Relaxed structures from a DFT study of interstitial H in amorphous In-Ga oxide (In:Ga = 1:5)

They can include metastable forms and reference structures, such as a clean host or a free molecule. Learned potentials proposed many of the starting structures, and made any amorphous part.

A periodic cell (Ga60HIn12O108, charge +1), relaxed in r2SCAN:
181
Lattice="12.9607 0 0 0 12.9607 0 0 0 12.9607" pbc="T T T"
O 4.867 11.81 0.159
O 0.031 2.282 0.255
O 3.249 4.931 0.27
Ga 5.372 0.932 0.392
Ga 11.984 3.854 0.47
O 10.5 9.752 0.529
Ga 8.165 12.93 0.606
Ga 4.481 6.237 0.784
O 7.857 11.051 0.943
Ga 3.026 12.224 0.938
O 5.193 2.836 0.981
O 0.543 4.969 1.03
O 10.833 6.766 1.011
O 7.836 7.276 1.099
O 3.493 7.748 1.107
Ga 9.39 2.898 1.234
O 7.897 3.967 1.347
O 5.636 9.378 1.297
O 1.022 7.926 1.391
In 12.061 8.602 1.422
Ga 11.724 11.974 1.363
O 2.324 2.664 1.615
Ga 6.117 11.206 1.585
O 2.643 10.517 1.737
O 6.618 0.15 1.842
O 4.128 0.537 1.764
O 8.848 1.271 1.789
Ga 0.629 1.554 1.901
O 5.804 5.584 1.883
O 10.742 4.017 1.99
O 12.733 10.569 1.975
O 1.558 12.861 1.981
O 12.024 0.6 2.339
Ga 6.175 3.821 2.27
Ga 1.568 4.205 2.32
Ga 4.104 9.456 2.291
In 9.315 9.915 2.3
O 10.153 11.778 2.336
Ga 10.349 5.825 2.488
Ga 3.715 2.098 2.624
Ga 2.028 7.34 2.821
Ga 1.218 11.226 2.833
Ga 7.368 7.225 2.885
O 2.6 5.546 3.046
O 4.998 11.065 3.088
O 0.399 3.021 3.165
O 10.936 8.552 3.216
Ga 7.489 1.019 3.274
O 7.76 9.074 3.333
O 8.821 6.141 3.543
O 4.509 3.537 3.551
O 3.356 8.443 3.595
O 6.921 2.784 3.672
O 11.66 5.776 3.767
In 10.769 0.084 3.921
O 3.392 1.102 4.192
O 6.038 7.173 4.166
O 0.792 7.51 4.179
Ga 4.555 12.5 4.201
In 11.809 3.688 4.326
O 8.867 0.721 4.404
Ga 3.691 4.986 4.504
Ga 11.808 7.523 4.528
O 0.78 11.321 4.615
O 6.208 0.284 4.688
O 9.851 3.851 5.028
Ga 7.121 9.419 5.049
O 11.39 1.611 5.254
Ga 6.032 3.064 5.303
Ga 9.45 5.603 5.29
Ga 4.08 8.213 5.282
O 10.847 11.445 5.319
O 2.537 3.898 5.584
O 5.412 4.836 5.621
O 3.462 6.472 5.636
O 3.682 11.705 5.568
Ga 3.125 2.148 5.694
O 5.388 9.434 5.703
Ga 12.376 10.509 5.673
O 7.876 10.959 5.682
Ga 6.64 6.553 5.77
Ga 1.338 7.824 5.936
In 9.222 2.001 5.998
O 10.64 6.842 5.954
O 7.885 8.004 5.976
O 12.501 8.71 5.959
O 12.759 3.76 6.239
Ga 6.984 12.516 6.221
In 1.834 12.167 6.32
O 2.698 8.951 6.354
O 4.813 2.212 6.469
O 7.996 5.501 6.477
O 7.374 2.79 6.61
Ga 9.517 11.458 6.647
O 2.046 1.214 6.787
Ga 12.034 2.222 6.909
O 0.648 6.382 6.854
O 8.565 0.11 7.006
Ga 1.32 4.637 6.971
Ga 4.438 5.56 7.202
O 5.567 7.011 7.233
In 4.319 10.529 7.238
O 9.814 9.67 7.327
O 0.144 11.175 7.262
Ga 8.694 8.264 7.567
O 5.775 12.137 7.597
O 10.373 2.452 7.679
Ga 7.487 4.249 7.734
In 11.74 7.053 7.733
O 12.844 1 7.976
O 2.93 5.111 8.078
O 2.61 11.361 8.147
Ga 5.029 2.554 8.3
O 5.698 4.317 8.347
O 10.599 11.817 8.27
Ga 1.565 1.722 8.559
O 0.989 3.575 8.603
O 9.675 7.116 8.645
Ga 1.17 10.317 8.633
O 7.409 9.002 8.722
O 12.157 8.883 8.835
Ga 5.897 7.865 8.869
O 4.678 9.328 8.909
Ga 10.781 10.058 8.86
Ga 12.16 12.581 8.911
O 3.358 2.384 9.023
O 8.781 4.305 9.058
O 1.762 8.715 9.332
Ga 6.054 12.675 9.329
Ga 9.966 2.854 9.402
O 6.119 1.584 9.458
O 12.465 6.108 9.472
Ga 2.747 4.095 9.631
O 6.959 6.416 9.69
Ga 8.745 6.045 9.817
O 4.477 6.921 9.824
O 0.161 11.3 9.924
O 7.68 11.904 9.891
Ga 3.442 8.444 10.001
Ga 12.768 4.412 10.122
O 11.049 0.364 10.201
O 1.479 0.879 10.178
O 8.752 1.71 10.224
O 11.598 3.011 10.194
Ga 9.273 12.824 10.24
Ga 7.77 9.998 10.26
O 4.514 12.263 10.341
O 9.806 10.376 10.418
In 0.18 7.925 10.515
Ga 5.562 5.484 10.571
O 4.203 4.24 10.828
Ga 3.059 0.444 10.913
Ga 7.128 2.281 10.958
O 1.481 4.284 11.003
O 6.177 9.915 11.265
O 6.768 4.035 11.402
O 11.285 7.894 11.499
O 8.336 8.591 11.479
Ga 4.614 10.819 11.545
O 9.169 5.762 11.587
O 1.712 7.071 11.744
O 3.459 9.354 11.657
In 11.731 1.405 11.815
Ga 10.021 9.168 11.846
Ga 0.623 11.338 11.752
O 12.102 5.034 11.94
O 3.994 1.576 12.062
O 0.647 9.538 12.142
O 2.321 12.105 12.144
Ga 10.811 6.278 12.204
O 9.448 12.688 12.194
O 6.946 0.997 12.324
O 5.733 6.501 12.292
H 10.021 11.925 12.357
Ga 4.034 3.383 12.504
Ga 1.529 5.402 12.477
O 12.244 12.333 12.59
O 10.418 2.816 12.695
In 6.678 8.478 12.735
In 7.534 5.435 12.932
Ga 2.12 8.55 12.889

A periodic cell (Ga60HIn12O108, charge +1), relaxed in HSE06:
181
Lattice="12.9607 0 0 0 12.9607 0 0 0 12.9607" pbc="T T T"
O 12.959 2.271 0.249
O 3.253 4.927 0.243
O 4.861 11.817 0.162
Ga 5.36 0.947 0.387
Ga 11.963 3.848 0.446
O 10.5 9.75 0.539
Ga 8.143 12.95 0.623
Ga 4.467 6.241 0.778
O 5.191 2.839 0.947
Ga 3.014 12.233 0.942
O 0.537 4.959 0.989
O 10.847 6.787 1.01
O 7.853 11.083 0.983
O 7.817 7.266 1.106
O 3.488 7.756 1.082
Ga 9.369 2.907 1.227
O 7.872 3.959 1.349
O 5.634 9.397 1.295
O 1.019 7.946 1.398
In 12.062 8.614 1.439
Ga 11.73 11.982 1.372
O 2.285 2.661 1.639
Ga 6.105 11.227 1.587
O 4.106 0.557 1.736
O 8.833 1.282 1.793
O 2.646 10.538 1.754
O 6.596 0.175 1.851
Ga 0.607 1.563 1.898
O 10.721 4.042 1.939
O 5.78 5.565 1.852
O 12.739 10.578 1.975
O 1.548 12.873 1.983
Ga 6.135 3.814 2.265
Ga 1.534 4.214 2.307
Ga 4.1 9.465 2.282
In 9.325 9.938 2.305
O 12.025 0.593 2.359
O 10.171 11.779 2.354
Ga 10.381 5.83 2.479
Ga 3.682 2.09 2.625
Ga 2.015 7.348 2.826
Ga 1.217 11.242 2.833
Ga 7.426 7.241 2.901
O 2.562 5.548 3.04
O 0.353 3.044 3.145
O 4.992 11.079 3.084
O 10.944 8.553 3.218
Ga 7.486 1.028 3.281
O 7.8 9.08 3.347
O 4.472 3.55 3.495
O 8.863 6.147 3.54
O 3.371 8.429 3.576
O 6.877 2.775 3.673
O 11.676 5.771 3.767
In 10.772 0.088 3.933
O 3.426 1.095 4.2
O 6.089 7.157 4.153
O 0.789 7.518 4.185
Ga 4.583 12.496 4.22
O 8.881 0.749 4.395
In 11.822 3.7 4.36
Ga 3.678 4.972 4.479
Ga 11.807 7.524 4.53
O 0.809 11.327 4.617
O 6.238 0.259 4.702
O 9.87 3.85 5.032
Ga 7.134 9.404 5.059
O 11.394 1.607 5.269
Ga 6.06 3.061 5.326
Ga 9.46 5.599 5.285
Ga 4.059 8.213 5.276
O 10.871 11.442 5.314
O 2.549 3.887 5.586
O 5.413 4.814 5.597
O 3.494 6.457 5.609
O 3.713 11.7 5.581
Ga 3.142 2.14 5.701
O 5.391 9.409 5.696
Ga 12.407 10.521 5.674
O 7.891 10.941 5.689
Ga 6.643 6.549 5.768
Ga 1.308 7.837 5.944
O 12.494 8.721 5.947
In 9.243 1.997 6
O 10.66 6.821 5.957
O 7.882 7.997 6.001
O 12.774 3.745 6.248
Ga 7.017 12.498 6.231
O 2.688 8.936 6.343
In 1.87 12.156 6.319
O 4.831 2.199 6.465
O 7.996 5.483 6.45
O 7.402 2.782 6.612
Ga 9.547 11.44 6.643
O 2.053 1.201 6.777
Ga 12.039 2.213 6.92
O 0.639 6.382 6.853
O 8.603 0.091 6.991
Ga 1.325 4.642 6.971
Ga 4.443 5.535 7.169
O 5.574 6.982 7.235
In 4.354 10.528 7.234
O 0.209 11.158 7.247
O 9.79 9.666 7.352
Ga 8.68 8.261 7.595
O 5.81 12.122 7.608
O 10.378 2.459 7.682
Ga 7.497 4.25 7.726
In 11.726 7.034 7.744
O 12.851 1.004 7.991
O 2.935 5.124 8.061
O 2.657 11.364 8.142
O 10.677 11.781 8.226
Ga 5.039 2.552 8.296
O 5.707 4.302 8.308
Ga 1.582 1.725 8.548
O 0.998 3.575 8.597
O 9.653 7.085 8.641
Ga 1.213 10.35 8.643
O 12.13 8.848 8.838
O 7.402 8.982 8.756
Ga 5.886 7.849 8.864
O 4.678 9.316 8.885
Ga 10.786 10.05 8.862
Ga 12.161 12.593 8.931
O 3.363 2.411 8.99
O 8.775 4.298 9.063
O 1.754 8.737 9.341
Ga 6.052 12.671 9.34
Ga 9.962 2.851 9.402
O 6.114 1.578 9.463
O 12.463 6.099 9.467
Ga 2.741 4.106 9.608
O 6.946 6.4 9.688
Ga 8.728 6.031 9.831
O 4.473 6.943 9.842
O 0.177 11.313 9.922
O 7.676 11.904 9.911
Ga 3.441 8.464 9.993
Ga 12.754 4.408 10.126
O 11.016 0.349 10.206
O 1.514 0.87 10.153
O 8.739 1.724 10.237
O 11.595 2.996 10.191
Ga 7.767 9.994 10.28
Ga 9.236 12.847 10.296
O 9.806 10.37 10.415
O 4.521 12.253 10.352
In 0.17 7.923 10.503
Ga 5.549 5.511 10.592
O 4.199 4.257 10.803
Ga 3.066 0.431 10.922
Ga 7.111 2.29 10.965
O 1.474 4.3 10.983
O 6.171 9.906 11.28
O 6.745 4.036 11.418
O 11.277 7.893 11.49
O 8.335 8.626 11.522
O 9.14 5.784 11.607
O 3.444 9.368 11.646
Ga 4.619 10.815 11.562
O 1.682 7.072 11.742
In 11.7 1.394 11.819
Ga 10.031 9.176 11.85
Ga 0.619 11.338 11.757
O 12.048 5.019 11.925
O 4 1.586 12.038
O 0.645 9.541 12.132
Ga 10.793 6.289 12.209
O 2.309 12.115 12.154
O 9.433 12.682 12.221
O 6.938 1 12.325
O 5.733 6.514 12.297
H 9.987 11.911 12.382
Ga 4.063 3.393 12.47
Ga 1.544 5.396 12.461
O 12.239 12.337 12.594
O 10.393 2.784 12.691
In 6.673 8.477 12.753
Ga 2.107 8.543 12.877
In 7.508 5.431 12.956

A periodic cell (Ga60HIn12O108, charge +1), relaxed in r2SCAN:
181
Lattice="12.9607 0 0 0 12.9607 0 0 0 12.9607" pbc="T T T"
In 7.057 8.873 0.047
O 4.858 11.78 0.127
O 12.932 2.329 0.164
Ga 5.407 1.013 0.262
O 3.236 4.99 0.273
Ga 11.926 3.888 0.412
O 10.738 10.037 0.409
Ga 4.497 6.291 0.788
O 5.177 2.915 0.907
O 7.708 10.796 0.947
Ga 3.066 12.244 0.882
O 0.517 4.983 1.008
O 10.79 6.835 0.979
Ga 11.487 11.75 1.03
Ga 8.552 12.539 1.017
O 7.819 7.21 1.096
Ga 9.315 2.934 1.212
O 3.444 7.752 1.163
O 7.826 4.033 1.274
In 12.029 8.63 1.304
O 0.993 7.99 1.416
O 2.336 2.668 1.516
O 5.629 9.35 1.469
Ga 6.011 11.287 1.57
O 4.256 0.567 1.689
Ga 0.568 1.517 1.741
O 2.573 10.534 1.67
O 6.844 0.081 1.815
O 10.696 4.055 1.934
O 1.609 12.915 1.915
O 11.964 0.474 2.038
O 9.021 1.349 2.032
O 5.727 5.655 2.126
Ga 6.141 3.821 2.221
O 12.498 10.609 2.155
Ga 1.55 4.175 2.263
Ga 4.028 9.493 2.309
O 9.911 11.799 2.253
Ga 10.348 5.85 2.445
Ga 3.692 2.076 2.565
H 7.703 9.835 2.55
Ga 1.112 11.306 2.719
Ga 7.197 6.82 2.762
Ga 2.039 7.332 2.798
O 2.594 5.517 3.002
O 0.368 2.943 3.066
O 4.895 11.148 3.073
Ga 7.473 1.027 3.319
O 11.084 8.395 3.259
O 8.036 9.359 3.345
In 9.996 10.099 3.439
O 4.485 3.495 3.536
O 8.799 6.071 3.513
In 10.638 0.425 3.56
O 6.918 2.798 3.616
O 3.316 8.481 3.631
O 11.691 5.707 3.69
O 3.346 1.081 4.133
O 0.877 7.359 4.233
O 6.243 7.481 4.18
Ga 4.538 12.533 4.241
In 11.827 3.663 4.285
O 8.812 0.587 4.485
Ga 3.677 5.007 4.463
O 0.853 11.35 4.538
Ga 11.948 7.352 4.566
O 6.203 0.293 4.699
O 9.858 3.78 4.993
Ga 7.048 9.343 5.022
O 10.812 11.223 5.051
O 11.388 1.557 5.178
Ga 6.012 3.111 5.232
Ga 9.451 5.53 5.263
Ga 3.998 8.301 5.337
O 2.518 3.929 5.531
O 5.451 4.925 5.49
Ga 3.091 2.174 5.614
O 3.49 6.507 5.622
Ga 12.487 10.478 5.566
O 7.886 10.906 5.626
O 3.752 11.751 5.65
Ga 6.669 6.606 5.77
O 5.353 9.467 5.75
O 10.702 6.713 5.918
O 12.516 8.673 5.898
In 9.222 1.941 6.018
Ga 1.34 7.796 5.99
O 7.946 8.03 5.98
O 12.779 3.705 6.187
Ga 7.029 12.474 6.199
In 1.874 12.186 6.292
O 4.78 2.265 6.376
O 7.992 5.485 6.424
O 2.643 8.974 6.43
O 7.362 2.772 6.526
Ga 9.572 11.447 6.578
O 2.015 1.25 6.718
Ga 12.045 2.17 6.854
O 0.62 6.348 6.869
O 8.605 0.046 7.014
Ga 1.316 4.615 6.957
O 0.3 11.06 7.115
Ga 4.455 5.594 7.176
O 5.598 7.043 7.234
O 9.829 9.681 7.277
In 4.38 10.607 7.335
Ga 8.685 8.324 7.599
O 5.877 12.134 7.633
O 10.398 2.417 7.656
Ga 7.483 4.214 7.669
In 11.699 7.003 7.746
O 12.851 0.992 7.968
O 2.938 5.11 8.033
O 10.892 11.788 7.951
Ga 5.004 2.571 8.21
O 5.685 4.329 8.22
O 2.66 11.443 8.188
Ga 1.576 1.72 8.521
O 0.988 3.577 8.588
O 9.647 7.098 8.594
Ga 1.232 10.351 8.58
Ga 10.894 10.117 8.738
O 12.161 8.827 8.783
O 7.414 9.041 8.75
Ga 5.908 7.88 8.905
O 3.355 2.4 8.968
O 8.787 4.272 8.976
O 4.695 9.345 8.962
Ga 12.094 12.68 9
O 6.136 1.64 9.337
O 1.783 8.756 9.33
Ga 9.971 2.792 9.393
Ga 6.13 12.732 9.362
O 12.441 6.097 9.487
Ga 2.737 4.107 9.601
Ga 8.715 6 9.734
O 6.941 6.45 9.713
O 4.45 6.918 9.805
O 0.132 11.298 9.84
Ga 3.443 8.445 10.034
O 7.689 11.943 10.043
O 1.519 0.82 10.1
Ga 12.739 4.392 10.136
O 10.887 0.362 10.21
O 11.585 2.984 10.206
O 8.713 1.771 10.277
Ga 7.824 10.028 10.281
O 9.884 10.454 10.256
O 4.581 12.265 10.328
In 0.205 7.936 10.474
Ga 5.512 5.534 10.627
Ga 9.13 12.919 10.72
Ga 3.099 0.432 10.849
O 4.183 4.233 10.807
Ga 7.059 2.377 10.882
O 1.475 4.318 10.989
O 6.805 4.142 11.263
O 6.232 9.857 11.305
O 9.21 5.822 11.495
Ga 4.671 10.784 11.502
O 11.381 8.003 11.567
O 8.523 8.756 11.557
Ga 0.709 11.367 11.645
O 3.475 9.356 11.671
O 1.711 7.112 11.75
Ga 10.213 9.424 11.761
In 11.539 1.315 11.932
O 12.073 5.088 11.923
O 3.918 1.604 12.04
O 6.839 1.087 12.147
O 0.681 9.591 12.13
O 2.395 12.095 12.078
Ga 10.814 6.375 12.151
O 5.71 6.414 12.347
Ga 3.924 3.407 12.494
Ga 1.514 5.439 12.467
O 12.423 12.379 12.522
O 9.609 12.788 12.512
O 10.33 2.882 12.667
In 7.579 5.479 12.77
Ga 2.114 8.599 12.902

A periodic cell (Ga60HIn12O108, charge +1), relaxed in HSE06:
181
Lattice="12.9607 0 0 0 12.9607 0 0 0 12.9607" pbc="T T T"
In 7.087 8.911 0.094
O 4.85 11.794 0.135
Ga 5.386 1.037 0.237
O 12.901 2.318 0.159
O 3.234 4.973 0.257
Ga 11.904 3.882 0.378
O 10.776 10.034 0.419
Ga 4.485 6.282 0.785
O 5.186 2.932 0.856
Ga 3.059 12.256 0.897
O 0.509 4.972 0.965
O 10.792 6.872 0.981
O 7.71 10.804 1.002
Ga 8.561 12.539 1.034
O 7.783 7.203 1.093
O 3.436 7.744 1.148
Ga 11.512 11.74 1.059
Ga 9.295 2.949 1.197
O 7.799 4.033 1.27
In 12.037 8.639 1.347
O 0.994 8.002 1.416
O 5.607 9.384 1.452
O 2.291 2.656 1.551
Ga 6.002 11.314 1.576
O 4.253 0.592 1.669
Ga 0.559 1.531 1.74
O 2.577 10.563 1.704
O 6.859 0.092 1.824
O 10.668 4.093 1.871
O 1.608 12.932 1.936
O 11.974 0.47 2.045
O 9.031 1.367 2.037
O 5.709 5.65 2.13
Ga 6.101 3.812 2.214
Ga 1.514 4.184 2.248
O 12.521 10.614 2.178
Ga 4.025 9.516 2.315
O 9.929 11.807 2.264
Ga 10.35 5.86 2.428
Ga 3.655 2.061 2.574
H 7.71 9.879 2.584
Ga 1.12 11.329 2.747
Ga 7.191 6.786 2.758
Ga 2.036 7.338 2.793
O 0.313 2.974 3.046
O 2.556 5.516 2.997
O 4.893 11.17 3.075
Ga 7.465 1.027 3.331
O 11.08 8.421 3.275
O 8.046 9.401 3.372
In 10.617 0.494 3.519
O 4.456 3.504 3.477
O 8.807 6.068 3.501
In 9.999 10.121 3.466
O 6.877 2.784 3.612
O 3.328 8.472 3.616
O 11.676 5.713 3.687
O 3.374 1.075 4.148
O 0.867 7.373 4.223
O 6.277 7.472 4.182
In 11.837 3.688 4.316
Ga 4.557 12.53 4.269
Ga 3.668 4.988 4.435
O 8.819 0.607 4.478
Ga 11.94 7.36 4.567
O 0.861 11.357 4.561
O 6.223 0.271 4.719
O 9.872 3.784 4.991
Ga 7.059 9.338 5.041
O 10.814 11.194 5.082
O 11.382 1.561 5.171
Ga 9.457 5.532 5.248
Ga 6.04 3.11 5.253
Ga 3.993 8.287 5.326
O 2.534 3.913 5.532
O 5.453 4.902 5.471
Ga 3.106 2.163 5.629
O 3.519 6.486 5.587
Ga 12.494 10.484 5.584
O 5.352 9.448 5.743
O 7.891 10.895 5.66
O 3.764 11.739 5.663
Ga 6.674 6.608 5.774
O 10.711 6.704 5.919
O 12.515 8.678 5.894
In 9.238 1.937 6.018
Ga 1.319 7.8 5.982
O 7.938 8.031 6.015
O 12.796 3.686 6.186
Ga 7.045 12.463 6.221
In 1.892 12.169 6.305
O 4.8 2.253 6.37
O 7.992 5.473 6.396
O 2.643 8.943 6.415
O 7.39 2.772 6.525
Ga 9.586 11.437 6.595
O 2.023 1.229 6.715
Ga 12.047 2.158 6.849
O 0.61 6.342 6.848
O 8.629 0.043 7.003
Ga 1.322 4.618 6.951
Ga 4.458 5.571 7.137
O 0.324 11.053 7.125
O 5.596 7.019 7.232
O 9.817 9.682 7.314
In 4.401 10.596 7.331
O 10.404 2.418 7.647
Ga 8.684 8.322 7.628
O 5.89 12.119 7.646
Ga 7.493 4.221 7.661
In 11.697 6.997 7.747
O 12.852 0.994 7.972
O 2.941 5.127 8.013
O 10.915 11.773 7.961
Ga 5.013 2.565 8.205
O 5.694 4.315 8.186
O 2.683 11.419 8.18
Ga 1.585 1.722 8.51
O 0.998 3.577 8.574
O 9.643 7.074 8.591
Ga 1.245 10.361 8.597
O 12.156 8.812 8.782
O 7.42 9.014 8.793
Ga 10.902 10.11 8.755
O 3.356 2.427 8.929
Ga 5.904 7.861 8.899
O 4.707 9.335 8.946
O 8.789 4.27 8.971
Ga 12.098 12.685 9.009
O 6.126 1.624 9.335
O 1.783 8.763 9.339
Ga 9.973 2.789 9.384
Ga 6.125 12.718 9.376
O 12.456 6.097 9.468
Ga 2.726 4.117 9.571
Ga 8.712 5.988 9.741
O 6.938 6.427 9.697
O 4.458 6.935 9.823
O 0.144 11.307 9.849
Ga 3.45 8.461 10.025
O 7.689 11.934 10.048
O 1.553 0.805 10.07
Ga 12.725 4.398 10.135
O 10.887 0.357 10.222
O 11.578 2.991 10.193
O 8.71 1.766 10.256
Ga 7.828 10.023 10.307
O 9.894 10.447 10.266
O 4.582 12.249 10.346
In 0.205 7.927 10.464
Ga 5.51 5.536 10.621
Ga 9.121 12.923 10.719
O 4.176 4.245 10.773
Ga 3.101 0.412 10.861
Ga 7.06 2.37 10.869
O 1.466 4.331 10.964
O 6.803 4.13 11.25
O 6.247 9.864 11.343
O 9.188 5.847 11.509
O 11.373 8.002 11.531
Ga 4.684 10.776 11.53
O 8.537 8.795 11.605
O 1.694 7.104 11.746
O 3.473 9.362 11.664
Ga 0.705 11.361 11.658
Ga 10.237 9.434 11.773
O 12.025 5.087 11.905
In 11.511 1.287 11.955
O 3.909 1.618 12.019
O 6.82 1.086 12.129
O 0.693 9.587 12.119
O 2.377 12.11 12.101
Ga 10.8 6.397 12.159
O 5.696 6.364 12.35
Ga 3.956 3.423 12.448
Ga 1.528 5.428 12.449
O 12.411 12.366 12.532
O 9.583 12.791 12.51
O 10.309 2.852 12.658
In 7.56 5.469 12.766
Ga 2.11 8.581 12.887

A periodic cell (Ga60HIn12O108, charge +1), relaxed in r2SCAN:
181
Lattice="12.9607 0 0 0 12.9607 0 0 0 12.9607" pbc="T T T"
O 12.935 2.293 0.222
O 4.925 11.852 0.155
O 3.27 4.995 0.257
Ga 5.479 0.974 0.356
Ga 11.971 3.887 0.438
O 10.578 9.826 0.499
Ga 4.508 6.301 0.76
O 7.835 10.822 0.856
Ga 3.125 12.3 0.918
O 5.229 2.884 0.958
O 0.552 4.973 1.014
O 10.832 6.785 0.988
Ga 8.613 12.668 0.991
O 7.899 7.334 1.117
O 3.47 7.764 1.122
Ga 11.58 11.844 1.123
Ga 9.382 2.944 1.241
O 7.901 4.023 1.329
O 5.581 9.397 1.288
O 1.03 7.941 1.357
In 12.081 8.589 1.398
O 2.365 2.689 1.552
Ga 6.145 11.21 1.59
O 2.65 10.586 1.689
O 6.859 0.053 1.816
O 4.297 0.568 1.801
Ga 0.576 1.534 1.818
O 5.846 5.648 1.859
O 1.627 12.935 1.878
O 8.968 1.361 1.966
O 10.761 4.045 1.996
O 12.648 10.589 1.964
O 12.007 0.455 2.199
O 9.956 11.796 2.183
Ga 6.187 3.865 2.255
Ga 1.575 4.19 2.295
Ga 4.073 9.514 2.309
In 9.309 9.777 2.267
Ga 10.346 5.844 2.471
Ga 3.736 2.124 2.596
Ga 1.168 11.314 2.702
Ga 2.048 7.344 2.79
Ga 7.331 7.194 2.885
O 2.594 5.542 3.033
O 0.396 2.974 3.109
O 5.012 11.097 3.085
O 10.905 8.526 3.166
Ga 7.528 1.055 3.3
O 7.723 9.052 3.335
O 4.525 3.566 3.524
O 8.812 6.135 3.53
O 3.351 8.47 3.599
O 6.928 2.808 3.655
In 10.764 0.107 3.808
O 11.652 5.785 3.759
O 0.795 7.501 4.135
O 3.385 1.119 4.162
O 6.008 7.154 4.167
Ga 4.59 12.547 4.188
In 11.814 3.684 4.286
O 8.868 0.628 4.453
Ga 3.692 5.004 4.492
Ga 11.8 7.522 4.51
O 0.842 11.381 4.503
O 6.23 0.338 4.696
O 9.859 3.834 5.008
Ga 7.119 9.427 5.054
O 11.406 1.6 5.199
O 10.876 11.417 5.154
Ga 6.026 3.061 5.285
Ga 9.448 5.583 5.271
Ga 4.061 8.235 5.298
O 2.523 3.907 5.545
Ga 12.443 10.536 5.544
O 5.41 4.834 5.614
O 3.466 6.479 5.635
O 7.903 10.967 5.634
O 3.788 11.751 5.594
Ga 3.101 2.159 5.666
O 5.391 9.435 5.729
Ga 6.636 6.545 5.76
O 10.626 6.836 5.942
Ga 1.314 7.843 5.898
O 12.485 8.729 5.865
In 9.248 1.978 5.99
O 7.874 7.997 5.967
O 12.771 3.746 6.208
Ga 7.055 12.531 6.205
In 1.91 12.157 6.264
O 4.785 2.231 6.449
O 2.674 8.96 6.356
O 7.993 5.485 6.454
O 7.379 2.763 6.575
Ga 9.601 11.467 6.56
O 2.04 1.216 6.77
O 0.652 6.38 6.823
Ga 12.046 2.2 6.868
O 8.638 0.085 7.01
Ga 1.323 4.63 6.953
O 0.315 11.076 7.102
Ga 4.446 5.561 7.197
O 5.567 7.021 7.22
O 9.817 9.679 7.267
In 4.414 10.581 7.279
Ga 8.73 8.263 7.529
O 5.895 12.141 7.629
O 10.395 2.471 7.657
Ga 7.492 4.218 7.703
In 11.739 6.99 7.718
O 12.832 1 7.979
O 10.864 11.757 8.028
O 2.949 5.054 8.06
O 2.699 11.398 8.153
Ga 5.01 2.57 8.271
O 5.704 4.326 8.321
Ga 1.545 1.704 8.546
O 1.007 3.562 8.596
O 9.68 7.11 8.622
Ga 1.242 10.339 8.552
O 7.437 9.032 8.692
Ga 10.899 10.066 8.725
Ga 5.928 7.864 8.841
O 12.205 8.82 8.757
O 8.786 4.3 9.025
O 4.76 9.36 8.972
Ga 12.105 12.657 8.997
O 3.373 2.321 9.087
O 1.806 8.753 9.318
Ga 6.142 12.752 9.348
O 6.166 1.658 9.384
Ga 9.985 2.832 9.392
O 12.484 6.086 9.462
Ga 2.753 4.077 9.639
O 6.965 6.466 9.686
Ga 8.739 6.027 9.776
O 4.472 6.909 9.777
O 0.18 11.304 9.838
Ga 3.472 8.441 9.982
O 7.74 11.971 10.005
Ga 12.766 4.387 10.13
Ga 7.938 10.065 10.129
O 10.911 0.384 10.199
O 1.475 0.84 10.16
O 11.599 2.993 10.212
O 8.726 1.834 10.303
O 9.895 10.341 10.274
O 4.557 12.363 10.289
In 0.208 7.936 10.466
Ga 5.556 5.527 10.582
Ga 9.149 0.034 10.699
Ga 3.127 0.584 10.807
O 4.213 4.24 10.836
Ga 7.072 2.415 10.938
O 1.488 4.277 11.008
O 6.784 4.181 11.371
O 6.226 10.261 11.364
O 11.331 7.956 11.507
O 8.336 8.782 11.496
Ga 4.364 10.972 11.535
O 9.169 5.867 11.559
Ga 0.748 11.363 11.64
O 1.731 7.081 11.709
O 3.555 9.313 11.651
Ga 10.092 9.279 11.791
In 11.563 1.331 11.92
O 12.114 5.079 11.923
H 6.669 10.93 11.922
O 2.529 12.025 12.031
O 3.924 1.598 12.126
O 0.733 9.572 12.075
O 6.863 1.082 12.162
Ga 10.827 6.328 12.168
O 5.759 6.625 12.287
Ga 3.992 3.402 12.541
Ga 1.534 5.423 12.464
O 12.438 12.357 12.527
O 9.654 12.853 12.468
O 10.382 2.921 12.685
In 6.753 8.574 12.805
In 7.555 5.506 12.921
Ga 2.141 8.553 12.861
